Relaxed point defects in LaNiSn3 (Cmmm)

Each is one defect in a periodic cell, named by the atoms that it adds and removes. Nearby atoms may have rearranged, and its site needn't be the most stable one. Unless it was free, the lattice is the bulk crystal's, which may come from another functional.

One interstitial H atom (HLa8Ni8Sn24), relaxed in r2SCAN with the lattice free:
41
Lattice="4.5092 0 -9.0395 13.5334 0 -9.0366 -6.7667 -11.9732 4.5183" pbc="T T T"
Ni 15.788 -2.632 -15.825
La 11.379 -7.875 -13.564
La 13.527 -4.108 -13.562
Ni 9.013 -9.355 -11.299
Sn 9.014 -6.883 -11.342
Sn 11.259 -5.117 -11.305
Ni 11.265 -2.632 -11.298
Sn 9.016 -1.427 -11.31
Sn 13.527 -1.441 -11.296
Sn 9.013 -10.553 -9.04
La 6.76 -7.962 -9.044
La 9.02 -4.039 -9.046
Sn 6.76 -1.429 -9.044
Sn 11.272 -1.414 -9.042
Sn 9.014 -6.857 -6.98
Sn 2.246 -10.534 -6.774
Sn 6.763 -10.543 -6.776
Ni 4.507 -9.355 -6.788
Sn 2.261 -5.117 -6.782
Sn 6.749 -5.117 -6.787
Ni 6.754 -2.633 -6.786
Sn 4.503 -1.427 -6.777
Sn 9.017 -1.441 -6.788
Sn 4.506 -6.883 -6.745
Sn -0.007 -10.544 -4.525
Sn 4.505 -10.518 -4.524
La 2.14 -7.875 -4.524
H -0.007 -6.601 -4.525
La 4.505 -4.045 -4.524
Sn 2.256 -1.439 -4.524
Sn 6.755 -1.439 -4.523
Sn -2.26 -10.534 -2.276
Sn 2.247 -10.543 -2.272
Ni -0.005 -9.329 -2.269
Sn 2.262 -5.117 -2.26
Ni 2.257 -2.633 -2.262
Sn -0.004 -6.857 -2.068
Sn -0.002 -10.553 -0.008
La -2.261 -7.96 -0.006
La -0.009 -4.039 -0.002
Ni -4.518 -9.329 2.258
